Relaxed structures from a DFT study of one Ni atom on free-standing pristine monolayer 1H-WS2

They can include metastable forms and reference structures, such as a clean host or a free molecule. Learned potentials proposed many of the starting structures, and made any amorphous part.

A slab (NiS54W27, net moment 2 μB), relaxed in r2SCAN+rVV10:
82
Lattice="14.2655 8.2362 0 -14.2655 8.2362 0 0 0 17" pbc="T T F"
S 1.583 0.914 6.469
S -3.17 3.658 6.463
S -0.001 3.659 6.462
S 3.168 3.659 6.46
S 6.34 3.661 6.458
S -11.098 6.407 6.464
S -7.925 6.404 6.456
S -4.755 6.405 6.456
S -1.586 6.404 6.458
S 1.583 6.408 6.456
S 4.753 6.406 6.456
S 7.925 6.406 6.462
S 11.098 6.407 6.481
S 9.511 9.15 6.468
S 12.68 9.146 6.482
S -9.514 9.152 6.459
S -6.342 9.151 6.456
S -3.169 9.153 6.46
S -0.004 9.154 6.46
S 3.17 9.153 6.456
S 6.342 9.153 6.46
S -4.755 11.898 6.463
S -1.587 11.898 6.469
S 1.582 11.899 6.463
S 4.754 11.898 6.459
S 7.926 11.893 6.46
S -0.005 14.644 6.482
W 0.009 1.835 8.035
W 3.17 1.831 8.029
W -7.925 4.575 8.021
W -4.756 4.578 8.022
W -1.586 4.577 8.026
W 1.585 4.58 8.022
W 4.754 4.577 8.021
W 7.922 4.574 8.025
W -12.673 7.327 8.036
W -9.507 7.321 8.022
W -6.34 7.32 8.019
W -3.171 7.321 8.021
W -0.001 7.322 8.021
W 3.169 7.323 8.019
W 6.335 7.321 8.022
W 9.5 7.326 8.035
W 12.679 7.32 8.026
W -7.927 10.066 8.021
W -4.758 10.063 8.022
W -1.587 10.065 8.029
W 1.586 10.065 8.022
W 4.755 10.067 8.021
W 7.923 10.066 8.029
W 11.085 10.07 8.035
W -3.171 12.801 8.036
W -0.003 12.801 8.036
W 3.17 12.811 8.026
S 1.59 0.919 9.6
S -1.586 0.981 9.646
S -6.341 3.663 9.587
S -3.176 3.671 9.59
S 0.005 3.673 9.59
S 3.17 3.665 9.587
S 6.336 3.659 9.586
S -11.083 6.405 9.59
S -7.922 6.405 9.584
S -4.757 6.408 9.584
S -1.586 6.408 9.586
S 1.585 6.41 9.584
S 4.75 6.406 9.584
S 7.91 6.404 9.59
S 11.035 6.373 9.646
S -6.344 9.148 9.584
S -3.174 9.147 9.587
S 0.001 9.149 9.588
S -9.507 9.151 9.587
S 3.171 9.15 9.585
S 6.335 9.151 9.587
S 9.504 9.153 9.599
S -4.764 11.886 9.59
S -1.587 11.89 9.6
S 1.591 11.887 9.591
S 4.757 11.896 9.586
S 0.057 14.609 9.646
Ni 12.678 7.321 10.544

A slab (NiS54W27, net moment 2 μB), relaxed in r2SCAN+rVV10:
82
Lattice="14.2655 8.2362 0 -14.2655 8.2362 0 0 0 17" pbc="T T F"
S -6.347 3.664 6.611
S -3.168 3.659 6.632
S 3.166 3.659 6.632
S 6.345 3.664 6.611
S -7.941 6.412 6.619
S -4.76 6.406 6.607
S -1.584 6.39 6.619
S 1.582 6.39 6.619
S 4.758 6.406 6.607
S 7.939 6.412 6.619
S -9.515 9.15 6.632
S -3.17 9.148 6.607
S -0.001 9.144 6.611
S 3.168 9.148 6.607
S 9.512 9.15 6.632
S -6.339 9.154 6.607
S 6.337 9.154 6.607
S -4.744 11.906 6.619
S -1.586 11.9 6.632
S 1.584 11.9 6.632
S 4.742 11.906 6.619
S -1.57 0.906 6.728
S 1.568 0.906 6.728
S -0.001 3.627 6.668
S -11.125 6.423 6.668
S 11.123 6.423 6.668
S -0.001 14.661 6.728
W -3.2 1.847 8.208
W 3.198 1.847 8.208
W -7.93 4.578 8.179
W -4.766 4.583 8.177
W -1.589 4.578 8.203
W 1.587 4.578 8.203
W 4.764 4.583 8.177
W 7.928 4.578 8.179
W -9.508 7.322 8.203
W -6.342 7.324 8.172
W -3.173 7.319 8.172
W -0.001 7.317 8.179
W 3.171 7.319 8.172
W 6.34 7.324 8.172
W 9.505 7.322 8.203
W -7.915 10.071 8.177
W -4.753 10.066 8.172
W -1.588 10.054 8.177
W 1.586 10.054 8.177
W 4.751 10.066 8.172
W 7.913 10.071 8.177
W -3.172 12.808 8.203
W -0.001 12.779 8.208
W 3.17 12.808 8.203
W -0.001 1.843 8.29
W -12.67 7.314 8.29
W 12.668 7.314 8.29
S -6.349 3.665 9.74
S 6.347 3.665 9.74
S -7.913 6.404 9.748
S -4.761 6.413 9.737
S -1.591 6.418 9.748
S 1.589 6.418 9.748
S 4.759 6.413 9.737
S 7.911 6.404 9.748
S -3.175 9.143 9.737
S -0.001 9.143 9.74
S 3.173 9.143 9.737
S -6.332 9.152 9.737
S 6.33 9.152 9.737
S -4.765 11.886 9.748
S 4.763 11.886 9.748
S -3.198 3.691 9.759
S -0.001 3.7 9.797
S 3.195 3.691 9.759
S -11.062 6.386 9.797
S 11.06 6.386 9.797
S -9.472 9.159 9.759
S 9.47 9.159 9.759
S -1.599 11.859 9.759
S 1.597 11.859 9.759
S -1.723 0.994 9.894
S 1.72 0.994 9.894
S -0.001 14.484 9.894
Ni -0.001 0 10.393

A slab (NiS54W27), relaxed in r2SCAN+rVV10:
82
Lattice="14.2655 8.2362 0 -14.2655 8.2362 0 0 0 17" pbc="T T F"
S -1.563 0.906 6.482
S -3.151 3.649 6.468
S 0.018 3.645 6.482
S 3.187 3.648 6.469
S -6.319 3.65 6.458
S -11.079 6.396 6.462
S -7.909 6.396 6.457
S -4.737 6.392 6.458
S -1.566 6.392 6.462
S 1.603 6.392 6.462
S 4.773 6.392 6.459
S 7.945 6.396 6.458
S -12.666 9.142 6.482
S -9.495 9.141 6.462
S -6.322 9.14 6.455
S -3.151 9.14 6.455
S 0.018 9.138 6.457
S 3.188 9.14 6.455
S 6.358 9.139 6.455
S 9.531 9.141 6.462
S -7.91 11.887 6.459
S -4.738 11.886 6.455
S -1.565 11.887 6.459
S 1.601 11.887 6.459
S 4.774 11.886 6.455
S -3.15 14.632 6.462
S 0.018 14.632 6.468
W -3.16 1.826 8.035
W 0.019 1.819 8.025
W -7.907 4.564 8.02
W -4.738 4.566 8.028
W -1.577 4.569 8.035
W 1.613 4.569 8.035
W 4.775 4.565 8.028
W -9.491 7.309 8.025
W -6.322 7.31 8.02
W -3.153 7.313 8.021
W 0.018 7.311 8.025
W 3.19 7.313 8.021
W 6.358 7.31 8.02
W 9.528 7.309 8.025
W -11.069 10.061 8.036
W -7.904 10.055 8.021
W -4.737 10.055 8.018
W -1.567 10.055 8.02
W 1.603 10.055 8.02
W 4.774 10.055 8.018
W 7.94 10.055 8.021
W -6.322 12.801 8.02
W -3.154 12.798 8.021
W 0.018 12.799 8.028
W 3.19 12.798 8.021
W -1.566 15.536 8.035
W 1.603 15.535 8.035
S -3.159 3.653 9.599
S 0.018 3.716 9.645
S 3.194 3.653 9.599
S -7.905 6.393 9.585
S -4.739 6.399 9.586
S -1.573 6.406 9.589
S 1.609 6.407 9.59
S 4.775 6.399 9.586
S 7.941 6.394 9.585
S -12.605 9.106 9.646
S -9.479 9.139 9.59
S -6.319 9.14 9.583
S -3.153 9.143 9.583
S 0.018 9.143 9.585
S 3.19 9.143 9.583
S 6.356 9.14 9.583
S 9.516 9.14 9.589
S 12.641 9.107 9.645
S -7.903 11.885 9.586
S -4.739 11.883 9.583
S -1.569 11.882 9.586
S 1.606 11.882 9.586
S 4.775 11.883 9.583
S 7.939 11.885 9.586
S -3.159 14.62 9.589
S 0.018 14.624 9.599
S 3.196 14.62 9.589
Ni 0.019 1.818 10.545

A slab (NiS54W27, net moment 2 μB), relaxed in r2SCAN+rVV10:
82
Lattice="14.2655 8.2362 0 -14.2655 8.2362 0 0 0 17" pbc="T T F"
S -6.338 3.659 6.632
S 3.166 3.659 6.632
S 6.341 3.663 6.608
S -11.109 6.416 6.62
S -7.932 6.409 6.611
S -4.753 6.404 6.632
S 1.581 6.404 6.632
S 4.76 6.409 6.611
S 7.936 6.416 6.62
S 11.094 6.409 6.632
S -3.169 9.136 6.62
S -0.003 9.136 6.62
S -9.526 9.157 6.62
S -6.345 9.152 6.608
S 3.173 9.152 6.607
S 6.354 9.157 6.62
S -4.755 11.893 6.608
S -1.586 11.89 6.611
S 1.583 11.893 6.608
S 4.752 11.9 6.607
S -0.001 14.646 6.632
S -1.586 0.934 6.729
S 1.555 0.932 6.669
S -3.155 3.651 6.729
S -0.017 3.651 6.729
S -1.586 6.373 6.669
S 9.538 9.168 6.669
W 3.173 1.831 8.204
W -4.785 4.592 8.209
W 1.613 4.592 8.209
W 4.766 4.58 8.178
W -9.515 7.323 8.179
W -6.351 7.329 8.178
W -3.174 7.324 8.204
W 0.002 7.324 8.204
W 3.179 7.329 8.178
W 6.343 7.323 8.179
W 9.508 7.317 8.204
W -7.927 10.069 8.173
W -4.758 10.064 8.173
W -1.586 10.062 8.179
W 1.586 10.064 8.173
W 4.755 10.069 8.173
W 7.92 10.068 8.204
W -6.338 12.811 8.173
W -3.173 12.8 8.178
W 0.001 12.8 8.178
W 3.166 12.811 8.173
W 6.328 12.816 8.178
W -1.586 15.524 8.209
W 1.585 15.553 8.204
W 0.011 1.823 8.291
W -1.586 4.589 8.291
W 11.083 10.06 8.291
S -7.934 6.41 9.741
S 4.762 6.41 9.741
S 7.916 6.395 9.748
S -9.498 9.149 9.748
S 6.326 9.149 9.748
S -6.346 9.159 9.738
S -3.176 9.164 9.748
S 0.004 9.164 9.748
S 3.174 9.159 9.737
S -7.917 11.897 9.738
S -4.76 11.889 9.738
S -1.586 11.888 9.741
S 1.588 11.889 9.737
S 4.745 11.897 9.738
S 3.178 14.632 9.748
S 3.208 3.668 9.759
S -4.783 6.436 9.759
S -1.586 6.446 9.798
S 1.611 6.436 9.759
S -12.647 9.131 9.798
S 9.475 9.131 9.798
S 7.885 11.904 9.759
S -3.184 14.604 9.759
S 0.012 14.604 9.759
S -3.308 3.739 9.895
S 0.136 3.74 9.895
S 12.679 8.993 9.895
Ni -1.586 2.745 10.393

A slab (NiS54W27, net moment 2 μB), relaxed in r2SCAN+rVV10:
82
Lattice="14.2655 8.2362 0 -14.2655 8.2362 0 0 0 17" pbc="T T F"
Ni -1.586 2.746 6.609
S -3.308 3.739 7.105
S 0.136 3.74 7.104
S 12.679 8.993 7.105
S 3.208 3.668 7.24
S -4.783 6.436 7.24
S -1.586 6.446 7.201
S 1.611 6.436 7.24
S -12.647 9.132 7.202
S 9.475 9.132 7.202
S 7.885 11.904 7.24
S -3.184 14.604 7.24
S 0.012 14.604 7.24
S -7.934 6.41 7.258
S 4.762 6.41 7.258
S 7.916 6.396 7.251
S -9.498 9.149 7.251
S 6.326 9.149 7.251
S -6.346 9.159 7.261
S -3.176 9.164 7.251
S 0.004 9.164 7.251
S 3.174 9.159 7.261
S -7.917 11.897 7.261
S -4.76 11.889 7.261
S -1.586 11.888 7.258
S 1.588 11.889 7.261
S 4.745 11.897 7.261
S 3.178 14.632 7.251
W 0.011 1.824 8.708
W -1.586 4.589 8.708
W 11.083 10.06 8.708
W 3.173 1.832 8.795
W -4.785 4.592 8.79
W 1.613 4.592 8.79
W 4.766 4.58 8.821
W -9.515 7.323 8.82
W -6.351 7.329 8.821
W -3.174 7.324 8.795
W 0.002 7.324 8.795
W 3.179 7.329 8.821
W 6.343 7.323 8.82
W 9.508 7.317 8.795
W -7.927 10.069 8.826
W -4.758 10.064 8.826
W -1.586 10.062 8.82
W 1.586 10.064 8.826
W 4.755 10.07 8.826
W 7.92 10.068 8.795
W -6.338 12.811 8.826
W -3.173 12.8 8.821
W 0.001 12.8 8.821
W 3.166 12.811 8.826
W 6.328 12.816 8.821
W -1.586 15.524 8.79
W 1.585 15.553 8.795
S -1.586 0.934 10.27
S 1.555 0.932 10.33
S -3.155 3.651 10.27
S -0.017 3.651 10.27
S -1.586 6.373 10.33
S 9.538 9.168 10.33
S -6.338 3.659 10.367
S 3.166 3.659 10.367
S 6.341 3.663 10.391
S -11.109 6.416 10.379
S -7.932 6.41 10.387
S -4.753 6.404 10.367
S 1.581 6.404 10.367
S 4.76 6.41 10.388
S 7.936 6.416 10.379
S 11.094 6.409 10.367
S -3.169 9.136 10.379
S -0.003 9.136 10.379
S -9.526 9.157 10.379
S -6.345 9.152 10.391
S 3.173 9.152 10.391
S 6.354 9.157 10.379
S -4.755 11.893 10.391
S -1.586 11.89 10.387
S 1.583 11.893 10.391
S 4.752 11.9 10.391
S -0.001 14.646 10.367

A slab (NiS54W27, net moment 2 μB), relaxed in r2SCAN+rVV10:
82
Lattice="14.2655 8.2362 0 -14.2655 8.2362 0 0 0 17" pbc="T T F"
Ni 0 0 6.607
S -1.722 0.993 7.106
S 1.721 0.994 7.106
S -0.002 14.484 7.106
S -3.197 3.69 7.241
S -0.001 3.7 7.203
S 3.196 3.691 7.241
S -11.062 6.386 7.203
S 11.06 6.386 7.203
S -9.472 9.159 7.241
S 9.47 9.159 7.241
S -1.599 11.858 7.241
S 1.597 11.859 7.241
S -6.349 3.665 7.259
S 6.347 3.665 7.26
S -7.913 6.404 7.252
S -4.761 6.413 7.263
S -1.591 6.418 7.252
S 1.589 6.418 7.252
S 4.759 6.413 7.263
S 7.911 6.404 7.252
S -3.175 9.143 7.263
S -0.001 9.142 7.259
S 3.173 9.143 7.263
S -6.332 9.152 7.263
S 6.33 9.152 7.263
S -4.765 11.886 7.252
S 4.763 11.886 7.252
W -0.001 1.844 8.71
W -12.67 7.314 8.71
W 12.668 7.314 8.71
W -3.2 1.847 8.791
W 3.198 1.847 8.791
W -7.93 4.578 8.821
W -4.766 4.583 8.823
W -1.589 4.578 8.797
W 1.587 4.578 8.797
W 4.764 4.583 8.823
W 7.928 4.578 8.821
W -9.508 7.322 8.797
W -6.342 7.324 8.828
W -3.173 7.319 8.828
W -0.001 7.317 8.821
W 3.171 7.319 8.828
W 6.34 7.324 8.828
W 9.505 7.322 8.797
W -7.915 10.071 8.823
W -4.753 10.066 8.828
W -1.588 10.054 8.823
W 1.586 10.054 8.823
W 4.751 10.066 8.828
W 7.913 10.071 8.823
W -3.172 12.808 8.797
W -0.001 12.779 8.791
W 3.17 12.808 8.797
S -1.57 0.906 10.272
S 1.568 0.906 10.272
S -0.001 3.627 10.332
S -11.125 6.422 10.332
S 11.123 6.422 10.332
S -0.001 14.66 10.272
S -6.347 3.664 10.389
S -3.168 3.659 10.368
S 3.166 3.659 10.368
S 6.345 3.664 10.389
S -7.941 6.411 10.381
S -4.76 6.406 10.393
S -1.584 6.39 10.381
S 1.582 6.39 10.381
S 4.758 6.406 10.393
S 7.939 6.412 10.381
S -9.514 9.149 10.368
S -3.17 9.148 10.393
S -0.001 9.144 10.389
S 3.168 9.148 10.393
S 9.512 9.149 10.368
S -6.339 9.154 10.393
S 6.337 9.154 10.393
S -4.744 11.906 10.381
S -1.586 11.9 10.368
S 1.584 11.9 10.368
S 4.742 11.906 10.381

A slab (NiS54W27, net moment 2 μB), relaxed in r2SCAN+rVV10:
82
Lattice="14.2655 8.2362 0 -14.2655 8.2362 0 0 0 17" pbc="T T F"
Ni -12.702 7.333 6.455
S -1.609 0.929 7.402
S 1.567 0.993 7.354
S -6.356 3.669 7.415
S -3.19 3.674 7.415
S -0.024 3.682 7.411
S 3.158 3.682 7.41
S 6.325 3.674 7.413
S -11.058 6.384 7.353
S -7.931 6.415 7.41
S -4.77 6.415 7.417
S -1.604 6.418 7.417
S 1.567 6.417 7.415
S 4.739 6.418 7.416
S 7.905 6.415 7.417
S 11.064 6.415 7.411
S -9.522 9.165 7.4
S -6.353 9.161 7.413
S -3.189 9.158 7.417
S -0.02 9.157 7.414
S 3.154 9.157 7.414
S 6.324 9.158 7.417
S 9.488 9.161 7.414
S -4.774 11.905 7.415
S -1.61 11.896 7.41
S 1.567 11.899 7.4
S 4.744 11.896 7.409
S -0.077 14.619 7.354
W -3.19 1.841 8.973
W -0.027 1.844 8.965
W 3.162 1.844 8.964
W -7.943 4.585 8.974
W -4.774 4.585 8.98
W -1.604 4.588 8.98
W 1.567 4.585 8.975
W 4.739 4.588 8.979
W 7.908 4.585 8.98
W -12.7 7.331 8.974
W -9.52 7.337 8.964
W -6.355 7.331 8.978
W -3.188 7.331 8.982
W -0.018 7.33 8.98
W 3.153 7.33 8.98
W 6.322 7.33 8.982
W 9.489 7.331 8.979
W 12.654 7.337 8.965
W -7.941 10.077 8.971
W -4.772 10.076 8.979
W -1.604 10.073 8.979
W 1.567 10.074 8.972
W 4.738 10.074 8.978
W 7.907 10.076 8.98
W -3.188 12.821 8.975
W -0.016 12.811 8.964
W 3.151 12.811 8.964
S -1.601 0.924 10.532
S 1.568 0.921 10.518
S -6.361 3.671 10.542
S -3.188 3.668 10.542
S -0.017 3.668 10.538
S 3.153 3.667 10.538
S 6.323 3.667 10.541
S -11.117 6.418 10.517
S -7.946 6.417 10.537
S -4.774 6.415 10.544
S -1.602 6.416 10.545
S 1.568 6.413 10.542
S 4.737 6.415 10.545
S 7.907 6.415 10.545
S 11.08 6.416 10.538
S -9.529 9.16 10.531
S -6.36 9.162 10.54
S -3.188 9.162 10.544
S -0.015 9.162 10.541
S 3.15 9.162 10.541
S 6.322 9.161 10.544
S 9.494 9.162 10.542
S -4.771 11.907 10.542
S -1.6 11.908 10.538
S 1.568 11.908 10.531
S 4.734 11.908 10.537
S -0.014 14.654 10.519
